Relaxed crystal structures

AgAlSeS (Cc), relaxed in r2SCANh:
{"group": "Cc", "cell": {"a": 8.291, "b": 8.306, "c": 6.668, "beta": 127.4}, "sites": [["Ag", "4a", 0, 0.1405, 0], ["Al", "4a", 0.0159, 0.38, 0.501], ["Se", "4a", 0.1551, 0.1407, 0.7472], ["S", "4a", 0.1164, 0.4015, 0.2538]]}

Ag12Al11AsSe12S12 (P1), relaxed in r2SCANh:
{"group": "P1", "cell": {"a": 10.645, "b": 12.226, "c": 11.787, "alpha": 61.02, "beta": 74.04, "gamma": 107.45}, "sites": [["Ag", "1a", 0.24, 0.6194, 0.8098], ["Ag", "1a", 0.9219, 0.1841, 0.6086], ["Ag", "1a", 0.8967, 0.9177, 0.9822], ["Ag", "1a", 0.5789, 0.5246, 0.7739], ["Ag", "1a", 0.5642, 0.2553, 0.1489], ["Ag", "1a", 0.2582, 0.8594, 0.9387], ["Ag", "1a", 0.2338, 0.5878, 0.3142], ["Ag", "1a", 0.9162, 0.1866, 0.1055], ["Ag", "1a", 0.9008, 0.9246, 0.4795], ["Ag", "1a", 0.5844, 0.5109, 0.2775], ["Ag", "1a", 0.5651, 0.2491, 0.6501], ["Ag", "1a", 0.2577, 0.845, 0.4344], ["As", "1a", 0.2102, 0.3308, 0.7123], ["Al", "1a", 0.8989, 0.4304, 0.7513], ["Al", "1a", 0.8907, 0.6699, 0.8688], ["Al", "1a", 0.5686, 0.7599, 0.9121], ["Al", "1a", 0.5653, 0.0071, 0.0322], ["Al", "1a", 0.2357, 0.0927, 0.0796], ["Al", "1a", 0.2267, 0.3376, 0.2017], ["Al", "1a", 0.902, 0.4274, 0.2463], ["Al", "1a", 0.8966, 0.6709, 0.3685], ["Al", "1a", 0.5745, 0.7616, 0.41], ["Al", "1a", 0.567, 0.0068, 0.5318], ["Al", "1a", 0.2326, 0.078, 0.5754], ["Se", "1a", 0.3761, 0.2869, 0.3158], ["Se", "1a", 0.4043, 0.5512, 0.4459], ["Se", "1a", 0.0434, 0.6181, 0.4844], ["Se", "1a", 0.0673, 0.8704, 0.6094], ["Se", "1a", 0.7138, 0.9569, 0.6488], ["Se", "1a", 0.7404, 0.2212, 0.7788], ["Se", "1a", 0.384, 0.2926, 0.8131], ["Se", "1a", 0.3965, 0.5535, 0.9474], ["Se", "1a", 0.039, 0.6316, 0.9872], ["Se", "1a", 0.068, 0.8855, 0.1134], ["Se", "1a", 0.7152, 0.9572, 0.1468], ["Se", "1a", 0.7357, 0.2208, 0.2781], ["S", "1a", 0.0629, 0.4083, 0.8328], ["S", "1a", 0.0916, 0.1202, 0.7067], ["S", "1a", 0.7287, 0.7104, 0.991], ["S", "1a", 0.7561, 0.4819, 0.8756], ["S", "1a", 0.4033, 0.05, 0.1516], ["S", "1a", 0.4358, 0.8158, 0.0403], ["S", "1a", 0.0665, 0.3812, 0.3218], ["S", "1a", 0.1006, 0.1497, 0.2038], ["S", "1a", 0.7364, 0.7152, 0.4877], ["S", "1a", 0.7661, 0.4796, 0.3769], ["S", "1a", 0.4014, 0.045, 0.6519], ["S", "1a", 0.4411, 0.8196, 0.5332]]}

Ag12BiAl11Se12S12 (P1), relaxed in r2SCANh:
{"group": "P1", "cell": {"a": 10.689, "b": 12.27, "c": 11.786, "alpha": 61.44, "beta": 73.98, "gamma": 107.61}, "sites": [["Ag", "1a", 0.24, 0.6194, 0.8098], ["Ag", "1a", 0.9161, 0.182, 0.6068], ["Ag", "1a", 0.8931, 0.9055, 0.9974], ["Ag", "1a", 0.5734, 0.5265, 0.7741], ["Ag", "1a", 0.5631, 0.2552, 0.1522], ["Ag", "1a", 0.2554, 0.855, 0.9425], ["Ag", "1a", 0.2323, 0.5923, 0.3098], ["Ag", "1a", 0.9184, 0.1853, 0.117], ["Ag", "1a", 0.9011, 0.9228, 0.4827], ["Ag", "1a", 0.5894, 0.5101, 0.2756], ["Ag", "1a", 0.5686, 0.2434, 0.6509], ["Ag", "1a", 0.254, 0.8318, 0.4438], ["Bi", "1a", 0.208, 0.3276, 0.7136], ["Al", "1a", 0.8889, 0.4275, 0.759], ["Al", "1a", 0.8881, 0.6673, 0.8718], ["Al", "1a", 0.5672, 0.7585, 0.9143], ["Al", "1a", 0.5673, 0.0063, 0.036], ["Al", "1a", 0.2403, 0.0871, 0.0888], ["Al", "1a", 0.2266, 0.3361, 0.2057], ["Al", "1a", 0.9007, 0.4259, 0.2491], ["Al", "1a", 0.8946, 0.6678, 0.3735], ["Al", "1a", 0.5809, 0.7672, 0.4042], ["Al", "1a", 0.564, 0.0043, 0.5353], ["Al", "1a", 0.2273, 0.0712, 0.5795], ["Se", "1a", 0.3725, 0.2834, 0.3229], ["Se", "1a", 0.4188, 0.5699, 0.4226], ["Se", "1a", 0.0372, 0.6101, 0.4923], ["Se", "1a", 0.0655, 0.8634, 0.6125], ["Se", "1a", 0.7101, 0.9526, 0.6516], ["Se", "1a", 0.7404, 0.2179, 0.7836], ["Se", "1a", 0.3954, 0.2812, 0.8269], ["Se", "1a", 0.3922, 0.5518, 0.9525], ["Se", "1a", 0.0355, 0.6284, 0.9911], ["Se", "1a", 0.0696, 0.8818, 0.1208], ["Se", "1a", 0.7234, 0.9647, 0.1442], ["Se", "1a", 0.732, 0.2189, 0.2837], ["S", "1a", 0.0466, 0.4057, 0.8469], ["S", "1a", 0.0724, 0.1004, 0.716], ["S", "1a", 0.7269, 0.7088, 0.9925], ["S", "1a", 0.7472, 0.4811, 0.8802], ["S", "1a", 0.4037, 0.0417, 0.1644], ["S", "1a", 0.438, 0.819, 0.0389], ["S", "1a", 0.0655, 0.3807, 0.324], ["S", "1a", 0.1032, 0.1472, 0.2084], ["S", "1a", 0.7355, 0.7145, 0.4897], ["S", "1a", 0.7648, 0.477, 0.3809], ["S", "1a", 0.3965, 0.0407, 0.6562], ["S", "1a", 0.443, 0.8175, 0.5351]]}

Ag12GaAl11Se12S12 (P1), relaxed in r2SCANh:
{"group": "P1", "cell": {"a": 10.652, "b": 12.045, "c": 11.746, "alpha": 61.56, "beta": 73.53, "gamma": 107.01}, "sites": [["Ag", "1a", 0.24, 0.6194, 0.8098], ["Ag", "1a", 0.9274, 0.2122, 0.6052], ["Ag", "1a", 0.9065, 0.9497, 0.9775], ["Ag", "1a", 0.5928, 0.5428, 0.7748], ["Ag", "1a", 0.5729, 0.2846, 0.1434], ["Ag", "1a", 0.2605, 0.8794, 0.9394], ["Ag", "1a", 0.2393, 0.6181, 0.309], ["Ag", "1a", 0.9259, 0.2097, 0.1073], ["Ag", "1a", 0.9065, 0.9513, 0.4762], ["Ag", "1a", 0.5941, 0.5456, 0.273], ["Ag", "1a", 0.5756, 0.2829, 0.6431], ["Ag", "1a", 0.2599, 0.8768, 0.4403], ["Ga", "1a", 0.2376, 0.3654, 0.6996], ["Al", "1a", 0.9104, 0.4517, 0.7439], ["Al", "1a", 0.9034, 0.6992, 0.866], ["Al", "1a", 0.5764, 0.7856, 0.9094], ["Al", "1a", 0.5695, 0.0315, 0.0338], ["Al", "1a", 0.2428, 0.1182, 0.0771], ["Al", "1a", 0.2368, 0.3658, 0.1993], ["Al", "1a", 0.9096, 0.4523, 0.2426], ["Al", "1a", 0.9026, 0.698, 0.3674], ["Al", "1a", 0.5764, 0.7851, 0.4106], ["Al", "1a", 0.57, 0.0325, 0.5328], ["Al", "1a", 0.2428, 0.1189, 0.5761], ["Se", "1a", 0.3853, 0.3173, 0.3145], ["Se", "1a", 0.4064, 0.5786, 0.443], ["Se", "1a", 0.0515, 0.649, 0.4819], ["Se", "1a", 0.073, 0.9106, 0.611], ["Se", "1a", 0.7186, 0.9836, 0.6477], ["Se", "1a", 0.7404, 0.2432, 0.7793], ["Se", "1a", 0.3874, 0.315, 0.8146], ["Se", "1a", 0.4064, 0.5775, 0.9444], ["Se", "1a", 0.0518, 0.6511, 0.9813], ["Se", "1a", 0.0724, 0.9099, 0.1127], ["Se", "1a", 0.718, 0.9819, 0.1487], ["Se", "1a", 0.7397, 0.2439, 0.2778], ["S", "1a", 0.0729, 0.408, 0.8232], ["S", "1a", 0.1054, 0.1724, 0.7059], ["S", "1a", 0.7392, 0.7405, 0.9874], ["S", "1a", 0.7751, 0.5081, 0.8718], ["S", "1a", 0.4061, 0.0737, 0.1549], ["S", "1a", 0.4412, 0.8417, 0.0378], ["S", "1a", 0.0729, 0.4077, 0.3201], ["S", "1a", 0.1082, 0.1751, 0.2048], ["S", "1a", 0.739, 0.7397, 0.489], ["S", "1a", 0.7745, 0.508, 0.3717], ["S", "1a", 0.4061, 0.0742, 0.6538], ["S", "1a", 0.4415, 0.8418, 0.5382]]}

Ag12Al12TeSe12S11 (P1), relaxed in r2SCANh:
{"group": "P1", "cell": {"a": 10.747, "b": 12.099, "c": 11.761, "alpha": 61.66, "beta": 73.67, "gamma": 107.3}, "sites": [["Ag", "1a", 0.24, 0.6194, 0.8098], ["Ag", "1a", 0.9122, 0.1864, 0.6106], ["Ag", "1a", 0.8936, 0.9297, 0.977], ["Ag", "1a", 0.5659, 0.5199, 0.7734], ["Ag", "1a", 0.5563, 0.2594, 0.1449], ["Ag", "1a", 0.244, 0.852, 0.9458], ["Ag", "1a", 0.2203, 0.5881, 0.3193], ["Ag", "1a", 0.8904, 0.1545, 0.1497], ["Ag", "1a", 0.8848, 0.9244, 0.4821], ["Ag", "1a", 0.5805, 0.5195, 0.2714], ["Ag", "1a", 0.5599, 0.253, 0.6417], ["Ag", "1a", 0.2394, 0.8462, 0.4461], ["Al", "1a", 0.2322, 0.3335, 0.6977], ["Al", "1a", 0.8769, 0.4291, 0.7453], ["Al", "1a", 0.8825, 0.6739, 0.8691], ["Al", "1a", 0.56, 0.7612, 0.9142], ["Al", "1a", 0.551, 0.0051, 0.0372], ["Al", "1a", 0.229, 0.0917, 0.0805], ["Al", "1a", 0.2197, 0.3392, 0.205], ["Al", "1a", 0.8934, 0.428, 0.2459], ["Al", "1a", 0.8843, 0.6748, 0.3669], ["Al", "1a", 0.558, 0.7572, 0.4124], ["Al", "1a", 0.5532, 0.007, 0.536], ["Al", "1a", 0.2265, 0.0888, 0.5776], ["Se", "1a", 0.369, 0.2903, 0.3176], ["Se", "1a", 0.3929, 0.549, 0.4449], ["Se", "1a", 0.0292, 0.6233, 0.4834], ["Se", "1a", 0.0541, 0.8819, 0.6135], ["Se", "1a", 0.7002, 0.9582, 0.6519], ["Se", "1a", 0.7194, 0.2149, 0.7815], ["Se", "1a", 0.3759, 0.2842, 0.8169], ["Se", "1a", 0.3905, 0.5523, 0.9515], ["Se", "1a", 0.0292, 0.6282, 0.9864], ["Se", "1a", 0.0564, 0.8867, 0.1136], ["Se", "1a", 0.6984, 0.9525, 0.1517], ["Se", "1a", 0.719, 0.2204, 0.2835], ["Te", "1a", 0.0547, 0.3795, 0.8442], ["S", "1a", 0.0946, 0.1462, 0.7042], ["S", "1a", 0.7245, 0.7197, 0.9885], ["S", "1a", 0.7464, 0.4864, 0.8737], ["S", "1a", 0.3895, 0.0458, 0.1599], ["S", "1a", 0.4224, 0.8135, 0.0444], ["S", "1a", 0.0551, 0.381, 0.3238], ["S", "1a", 0.097, 0.146, 0.2122], ["S", "1a", 0.7215, 0.7159, 0.4887], ["S", "1a", 0.7573, 0.4827, 0.374], ["S", "1a", 0.3857, 0.0425, 0.6592], ["S", "1a", 0.4289, 0.8213, 0.5339]]}

Ag12Al11SbSe12S12 (P1), relaxed in r2SCANh:
{"group": "P1", "cell": {"a": 10.662, "b": 12.324, "c": 11.83, "alpha": 60.94, "beta": 74.03, "gamma": 107.89}, "sites": [["Ag", "1a", 0.24, 0.6194, 0.8098], ["Ag", "1a", 0.9178, 0.172, 0.6047], ["Ag", "1a", 0.8968, 0.9031, 0.9793], ["Ag", "1a", 0.5726, 0.5139, 0.7707], ["Ag", "1a", 0.5621, 0.2379, 0.1489], ["Ag", "1a", 0.2618, 0.8525, 0.9334], ["Ag", "1a", 0.23, 0.5717, 0.3139], ["Ag", "1a", 0.9163, 0.1762, 0.0977], ["Ag", "1a", 0.8974, 0.9093, 0.4781], ["Ag", "1a", 0.5775, 0.4946, 0.2798], ["Ag", "1a", 0.5652, 0.2272, 0.6522], ["Ag", "1a", 0.2537, 0.8214, 0.4384], ["Sb", "1a", 0.186, 0.2974, 0.7338], ["Al", "1a", 0.8919, 0.4202, 0.752], ["Al", "1a", 0.8845, 0.6549, 0.8683], ["Al", "1a", 0.5656, 0.7461, 0.9106], ["Al", "1a", 0.564, -0.009, 0.0328], ["Al", "1a", 0.2371, 0.0761, 0.0817], ["Al", "1a", 0.2226, 0.3223, 0.1992], ["Al", "1a", 0.8987, 0.4144, 0.244], ["Al", "1a", 0.8921, 0.6548, 0.3667], ["Al", "1a", 0.5707, 0.7442, 0.4093], ["Al", "1a", 0.567, -0.0075, 0.5277], ["Al", "1a", 0.2316, 0.0598, 0.5677], ["Se", "1a", 0.3745, 0.273, 0.3099], ["Se", "1a", 0.3958, 0.5324, 0.4493], ["Se", "1a", 0.0372, 0.6009, 0.4831], ["Se", "1a", 0.0633, 0.8508, 0.6062], ["Se", "1a", 0.7121, 0.9429, 0.646], ["Se", "1a", 0.7421, 0.2071, 0.7797], ["Se", "1a", 0.3908, 0.2735, 0.816], ["Se", "1a", 0.3922, 0.541, 0.9451], ["Se", "1a", 0.0327, 0.6236, 0.9873], ["Se", "1a", 0.0672, 0.872, 0.1116], ["Se", "1a", 0.7151, 0.9415, 0.145], ["Se", "1a", 0.7361, 0.2076, 0.2738], ["S", "1a", 0.0569, 0.4113, 0.8322], ["S", "1a", 0.0852, 0.097, 0.6986], ["S", "1a", 0.7234, 0.6952, 0.9908], ["S", "1a", 0.7458, 0.4685, 0.8756], ["S", "1a", 0.4014, 0.0299, 0.1559], ["S", "1a", 0.4336, 0.8018, 0.0386], ["S", "1a", 0.064, 0.368, 0.3175], ["S", "1a", 0.0983, 0.135, 0.1999], ["S", "1a", 0.7336, 0.7002, 0.4847], ["S", "1a", 0.7602, 0.4624, 0.3772], ["S", "1a", 0.3999, 0.0299, 0.6459], ["S", "1a", 0.4414, 0.805, 0.5305]]}

Ag12InAl11Se12S12 (P1), relaxed in r2SCANh:
{"group": "P1", "cell": {"a": 10.685, "b": 12.113, "c": 11.772, "alpha": 61.62, "beta": 73.58, "gamma": 107.15}, "sites": [["Ag", "1a", 0.24, 0.6194, 0.8098], ["Ag", "1a", 0.9223, 0.2015, 0.6051], ["Ag", "1a", 0.901, 0.9336, 0.9875], ["Ag", "1a", 0.5896, 0.5417, 0.7749], ["Ag", "1a", 0.569, 0.2755, 0.147], ["Ag", "1a", 0.2586, 0.8713, 0.9416], ["Ag", "1a", 0.2343, 0.6138, 0.3052], ["Ag", "1a", 0.9243, 0.204, 0.1139], ["Ag", "1a", 0.9048, 0.9424, 0.4781], ["Ag", "1a", 0.5957, 0.5365, 0.2722], ["Ag", "1a", 0.5758, 0.2698, 0.6443], ["Ag", "1a", 0.257, 0.8614, 0.4448], ["In", "1a", 0.2372, 0.3581, 0.7004], ["Al", "1a", 0.9031, 0.4441, 0.7491], ["Al", "1a", 0.8991, 0.6898, 0.8682], ["Al", "1a", 0.5739, 0.778, 0.9109], ["Al", "1a", 0.5704, 0.0252, 0.0346], ["Al", "1a", 0.2437, 0.1081, 0.083], ["Al", "1a", 0.2341, 0.3571, 0.2022], ["Al", "1a", 0.9069, 0.4447, 0.2449], ["Al", "1a", 0.9003, 0.6897, 0.3696], ["Al", "1a", 0.5798, 0.7829, 0.4058], ["Al", "1a", 0.5671, 0.0238, 0.5345], ["Al", "1a", 0.2374, 0.1046, 0.5779], ["Se", "1a", 0.3814, 0.3077, 0.3181], ["Se", "1a", 0.4142, 0.5849, 0.4263], ["Se", "1a", 0.0463, 0.6375, 0.4861], ["Se", "1a", 0.0702, 0.8966, 0.6121], ["Se", "1a", 0.7149, 0.9733, 0.649], ["Se", "1a", 0.741, 0.2354, 0.7808], ["Se", "1a", 0.3971, 0.3035, 0.8224], ["Se", "1a", 0.4014, 0.5702, 0.9481], ["Se", "1a", 0.0468, 0.6441, 0.9847], ["Se", "1a", 0.0725, 0.902, 0.116], ["Se", "1a", 0.7228, 0.9811, 0.1457], ["Se", "1a", 0.7358, 0.2369, 0.2813], ["S", "1a", 0.0627, 0.4062, 0.8321], ["S", "1a", 0.0929, 0.1491, 0.7107], ["S", "1a", 0.736, 0.7318, 0.9882], ["S", "1a", 0.7669, 0.4999, 0.8757], ["S", "1a", 0.4054, 0.0619, 0.1613], ["S", "1a", 0.4422, 0.8374, 0.0368], ["S", "1a", 0.07, 0.3995, 0.3219], ["S", "1a", 0.1078, 0.1668, 0.2069], ["S", "1a", 0.7372, 0.7324, 0.4891], ["S", "1a", 0.7721, 0.4994, 0.3747], ["S", "1a", 0.4018, 0.0636, 0.6557], ["S", "1a", 0.4425, 0.8344, 0.5377]]}

Ag11CuAl12Se12S12 (P1), relaxed in r2SCANh:
{"group": "P1", "cell": {"a": 10.608, "b": 12.045, "c": 11.66, "alpha": 61.85, "beta": 73.54, "gamma": 107.42}, "sites": [["Cu", "1a", 0.2432, 0.6222, 0.8079], ["Ag", "1a", 0.9294, 0.2156, 0.6042], ["Ag", "1a", 0.9015, 0.9509, 0.9809], ["Ag", "1a", 0.5901, 0.545, 0.7786], ["Ag", "1a", 0.5728, 0.2861, 0.1441], ["Ag", "1a", 0.2565, 0.8748, 0.9405], ["Ag", "1a", 0.2402, 0.6201, 0.3092], ["Ag", "1a", 0.931, 0.2179, 0.0989], ["Ag", "1a", 0.9057, 0.9525, 0.4766], ["Ag", "1a", 0.5958, 0.5484, 0.2724], ["Ag", "1a", 0.5842, 0.2883, 0.6414], ["Ag", "1a", 0.2639, 0.8797, 0.4431], ["Al", "1a", 0.2388, 0.3699, 0.7022], ["Al", "1a", 0.9163, 0.4582, 0.7448], ["Al", "1a", 0.9066, 0.7029, 0.8643], ["Al", "1a", 0.5745, 0.7862, 0.9078], ["Al", "1a", 0.57, 0.0328, 0.0356], ["Al", "1a", 0.2434, 0.1194, 0.0765], ["Al", "1a", 0.2366, 0.3688, 0.1958], ["Al", "1a", 0.9122, 0.4538, 0.238], ["Al", "1a", 0.9034, 0.7, 0.367], ["Al", "1a", 0.5714, 0.7837, 0.4179], ["Al", "1a", 0.5654, 0.031, 0.5368], ["Al", "1a", 0.2435, 0.125, 0.5761], ["Se", "1a", 0.3855, 0.3221, 0.312], ["Se", "1a", 0.4064, 0.5785, 0.4451], ["Se", "1a", 0.0538, 0.6532, 0.4812], ["Se", "1a", 0.0747, 0.9164, 0.6093], ["Se", "1a", 0.7194, 0.9873, 0.6468], ["Se", "1a", 0.7465, 0.2472, 0.7816], ["Se", "1a", 0.3894, 0.317, 0.814], ["Se", "1a", 0.3968, 0.5824, 0.9379], ["Se", "1a", 0.0613, 0.6477, 0.9712], ["Se", "1a", 0.0725, 0.9109, 0.1109], ["Se", "1a", 0.7154, 0.9836, 0.155], ["Se", "1a", 0.7376, 0.2416, 0.2792], ["S", "1a", 0.0893, 0.4284, 0.8177], ["S", "1a", 0.1066, 0.1785, 0.7083], ["S", "1a", 0.7387, 0.742, 0.9863], ["S", "1a", 0.7746, 0.5115, 0.8717], ["S", "1a", 0.4049, 0.0738, 0.1572], ["S", "1a", 0.4417, 0.844, 0.0371], ["S", "1a", 0.0732, 0.4096, 0.3195], ["S", "1a", 0.107, 0.1757, 0.2042], ["S", "1a", 0.7382, 0.7398, 0.4909], ["S", "1a", 0.7784, 0.5113, 0.3669], ["S", "1a", 0.4066, 0.0794, 0.6546], ["S", "1a", 0.4291, 0.8284, 0.5589]]}

Ag11CuAl12Se12S12 (P1), relaxed in HSEsol:
{"group": "P1", "cell": {"a": 10.512, "b": 12.04, "c": 11.508, "alpha": 62.21, "beta": 73.67, "gamma": 108}, "sites": [["Cu", "1a", 0.2433, 0.6217, 0.8085], ["Ag", "1a", 0.9287, 0.2144, 0.6051], ["Ag", "1a", 0.902, 0.9511, 0.9806], ["Ag", "1a", 0.59, 0.546, 0.7773], ["Ag", "1a", 0.5732, 0.2862, 0.1437], ["Ag", "1a", 0.2562, 0.8741, 0.9405], ["Ag", "1a", 0.2404, 0.6203, 0.309], ["Ag", "1a", 0.931, 0.2183, 0.099], ["Ag", "1a", 0.9062, 0.9524, 0.4765], ["Ag", "1a", 0.5951, 0.5475, 0.2726], ["Ag", "1a", 0.5827, 0.2884, 0.6411], ["Ag", "1a", 0.2634, 0.8794, 0.4429], ["Al", "1a", 0.2384, 0.3697, 0.702], ["Al", "1a", 0.9156, 0.4578, 0.7446], ["Al", "1a", 0.906, 0.7022, 0.8648], ["Al", "1a", 0.5746, 0.786, 0.908], ["Al", "1a", 0.57, 0.0331, 0.0348], ["Al", "1a", 0.2436, 0.1194, 0.0763], ["Al", "1a", 0.2363, 0.3682, 0.1962], ["Al", "1a", 0.9123, 0.4535, 0.2385], ["Al", "1a", 0.9033, 0.7, 0.3666], ["Al", "1a", 0.5719, 0.7842, 0.4168], ["Al", "1a", 0.5653, 0.0305, 0.5368], ["Al", "1a", 0.2433, 0.1242, 0.5766], ["Se", "1a", 0.388, 0.3222, 0.3111], ["Se", "1a", 0.4064, 0.5784, 0.4428], ["Se", "1a", 0.0563, 0.6543, 0.4797], ["Se", "1a", 0.0746, 0.9155, 0.6078], ["Se", "1a", 0.722, 0.9878, 0.6455], ["Se", "1a", 0.7458, 0.2473, 0.7786], ["Se", "1a", 0.3917, 0.3186, 0.8124], ["Se", "1a", 0.3971, 0.5817, 0.9367], ["Se", "1a", 0.0631, 0.6483, 0.9705], ["Se", "1a", 0.0729, 0.9108, 0.1086], ["Se", "1a", 0.7186, 0.9854, 0.1525], ["Se", "1a", 0.7377, 0.2415, 0.2774], ["S", "1a", 0.0883, 0.4273, 0.8196], ["S", "1a", 0.104, 0.1768, 0.7095], ["S", "1a", 0.7388, 0.7419, 0.9885], ["S", "1a", 0.7715, 0.51, 0.8727], ["S", "1a", 0.4053, 0.074, 0.1588], ["S", "1a", 0.439, 0.8426, 0.038], ["S", "1a", 0.0734, 0.4092, 0.322], ["S", "1a", 0.1042, 0.1743, 0.2052], ["S", "1a", 0.7386, 0.7405, 0.4918], ["S", "1a", 0.7754, 0.5097, 0.3683], ["S", "1a", 0.4066, 0.0785, 0.6568], ["S", "1a", 0.4272, 0.8279, 0.5586]]}

AgAlSeS (Cc), relaxed in HSEsol:
{"group": "Cc", "cell": {"a": 8.184, "b": 8.192, "c": 6.651, "beta": 126.97}, "sites": [["Ag", "4a", 0, 0.1396, 0], ["Al", "4a", 0.0163, 0.3802, 0.5009], ["Se", "4a", 0.1535, 0.139, 0.7479], ["S", "4a", 0.1183, 0.399, 0.2532]]}
